Relaxed surfaces of Ti7WN8 (Fm-3m)

Miller indices refer to the conventional cell with roughly a = 8.5 Å. A slab's termination, or an adsorbate's site, needn't be the most stable one. Unless it was free, the lattice is the bulk crystal's, which may come from another functional.

A (100) slab (16 N, 14 Ti and 2 W atoms), relaxed in RPBE with the first 16 atoms held:
32
Lattice="6.0577 0 0 0 6.0577 0 0 0 21.1833" pbc="T T F"
N 1.513 1.513 6.035
N 4.545 1.513 6.035
N 1.513 4.545 6.035
N 4.545 4.545 6.035
Ti 0 0 6.215
Ti 3.029 0 6.246
Ti 0 3.029 6.246
W 3.029 3.029 6.281
N 0 0 8.244
N 3.029 0 8.262
Ti 1.514 1.514 8.262
Ti 4.543 1.514 8.262
N 0 3.029 8.262
N 3.029 3.029 8.28
Ti 1.514 4.543 8.262
Ti 4.543 4.543 8.262
Ti 3.029 0 10.361
N 1.521 1.521 10.419
N 4.537 1.521 10.419
Ti 0 3.029 10.361
Ti 3.029 3.029 10.363
N 1.521 4.537 10.419
N 4.537 4.537 10.419
W 0 0 10.592
Ti 1.481 1.481 12.435
Ti 4.576 1.481 12.435
Ti 1.481 4.576 12.435
Ti 4.576 4.576 12.435
N 3.029 3.029 12.519
N 3.029 0 12.581
N 0 3.029 12.581
N 0 0 12.811

A (100) slab with H added as an adsorbate (1 H, 16 N, 14 Ti and 2 W atoms), relaxed in RPBE with the first 16 atoms held:
33
Lattice="6.0577 0 0 0 6.0577 0 0 0 21.1833" pbc="T T F"
N 0 0 5.997
N 3.029 0 6.103
N 0 3.029 6.103
N 3.029 3.029 6.137
Ti 1.492 1.492 6.266
Ti 4.566 1.492 6.266
Ti 1.492 4.566 6.266
Ti 4.566 4.566 6.266
W 0 0 8.28
Ti 3.029 0 8.28
N 1.527 1.527 8.28
N 4.53 1.527 8.28
Ti 0 3.029 8.28
Ti 3.029 3.029 8.28
N 1.527 4.53 8.28
N 4.53 4.53 8.28
N 3.029 3.029 10.326
N 0 0 10.464
N 3.029 0 10.468
Ti 1.564 1.564 10.469
Ti 4.493 1.564 10.469
N 0 3.029 10.468
Ti 1.564 4.493 10.469
Ti 4.493 4.493 10.469
Ti 0 0 12.464
Ti 3.029 0 12.482
Ti 0 3.029 12.482
N 1.497 1.497 12.642
N 4.561 1.497 12.642
W 3.029 3.029 12.567
N 1.497 4.561 12.642
N 4.561 4.561 12.642
H 3.029 3.029 14.314

A (100) slab with N added as an adsorbate (17 N, 14 Ti and 2 W atoms), relaxed in RPBE with the first 16 atoms held:
33
Lattice="6.0577 0 0 0 6.0577 0 0 0 21.1833" pbc="T T F"
N 0 0 5.997
N 3.029 0 6.103
N 0 3.029 6.103
N 3.029 3.029 6.137
Ti 1.492 1.492 6.266
Ti 4.566 1.492 6.266
Ti 1.492 4.566 6.266
Ti 4.566 4.566 6.266
W 0 0 8.28
Ti 3.029 0 8.28
N 1.527 1.527 8.28
N 4.53 1.527 8.28
Ti 0 3.029 8.28
Ti 3.029 3.029 8.28
N 1.527 4.53 8.28
N 4.53 4.53 8.28
N 3.029 0 10.444
Ti 1.559 1.559 10.401
Ti 4.499 1.559 10.401
N 0 3.029 10.444
N 3.029 3.029 10.404
Ti 1.558 4.5 10.4
Ti 4.499 4.5 10.4
N 0 0 10.486
Ti 0 0.001 12.445
Ti 3.029 0.002 12.451
Ti 0 3.03 12.451
N 1.512 1.513 12.582
N 4.546 1.513 12.582
N 1.512 4.547 12.582
N 4.546 4.547 12.582
W 3.029 3.031 13.097
N 3.029 3.031 14.791

A (100) slab (16 N, 14 Ti and 2 W atoms), relaxed in RPBE with the first 16 atoms held:
32
Lattice="6.0577 0 0 0 6.0577 0 0 0 21.1833" pbc="T T F"
N 0 0 5.997
N 3.029 0 6.103
N 0 3.029 6.103
N 3.029 3.029 6.137
Ti 1.492 1.492 6.266
Ti 4.566 1.492 6.266
Ti 1.492 4.566 6.266
Ti 4.566 4.566 6.266
W 0 0 8.28
Ti 3.029 0 8.28
N 1.527 1.527 8.28
N 4.53 1.527 8.28
Ti 0 3.029 8.28
Ti 3.029 3.029 8.28
N 1.527 4.53 8.28
N 4.53 4.53 8.28
N 3.029 3.029 10.376
N 0 0 10.456
N 3.029 0 10.451
Ti 1.531 1.531 10.459
Ti 4.527 1.531 10.459
N 0 3.029 10.451
Ti 1.531 4.528 10.459
Ti 4.527 4.528 10.459
W 3.029 3.031 12.407
Ti 0 0.001 12.482
Ti 3.029 0.002 12.464
Ti 0 3.03 12.464
N 1.513 1.514 12.675
N 4.545 1.514 12.675
N 1.513 4.545 12.675
N 4.545 4.545 12.675

A (100) slab (24 N, 21 Ti and 3 W atoms), relaxed in r2SCAN with the first 16 atoms held:
48
Lattice="5.9991 0 0 0 5.9991 0 0 0 25.3702" pbc="T T F"
N 3 0 11.637
Ti 1.5 1.5 11.637
Ti 4.499 1.5 11.637
N 0 3 11.637
N 3 3 11.612
Ti 1.5 4.499 11.637
Ti 4.499 4.499 11.637
N 0 0 11.662
Ti 0 0 13.758
Ti 3 0 13.758
N 1.482 1.482 13.758
N 4.517 1.482 13.758
Ti 0 3 13.758
W 3 3 13.758
N 1.482 4.517 13.758
N 4.517 4.517 13.758
N 0 0 7.147
N 3 0 7.367
N 0 3 7.367
N 3 3 7.405
Ti 1.472 1.472 7.506
Ti 4.527 1.472 7.506
Ti 1.472 4.527 7.506
Ti 4.527 4.527 7.506
W 0 0 9.36
Ti 3 0 9.548
N 1.511 1.511 9.503
N 4.488 1.511 9.503
Ti 0 3 9.548
N 1.511 4.488 9.503
N 4.488 4.488 9.503
Ti 3 3 9.566
N 0 0 15.811
N 3 0 15.886
Ti 1.485 1.485 15.896
Ti 4.514 1.485 15.896
N 0 3 15.886
N 3 3 15.921
Ti 1.485 4.514 15.896
Ti 4.514 4.514 15.896
W 0 0 17.819
Ti 3 0 17.892
Ti 0 3 17.892
Ti 3 3 17.905
N 1.502 1.502 18.094
N 4.497 1.502 18.094
N 1.502 4.497 18.094
N 4.497 4.497 18.094
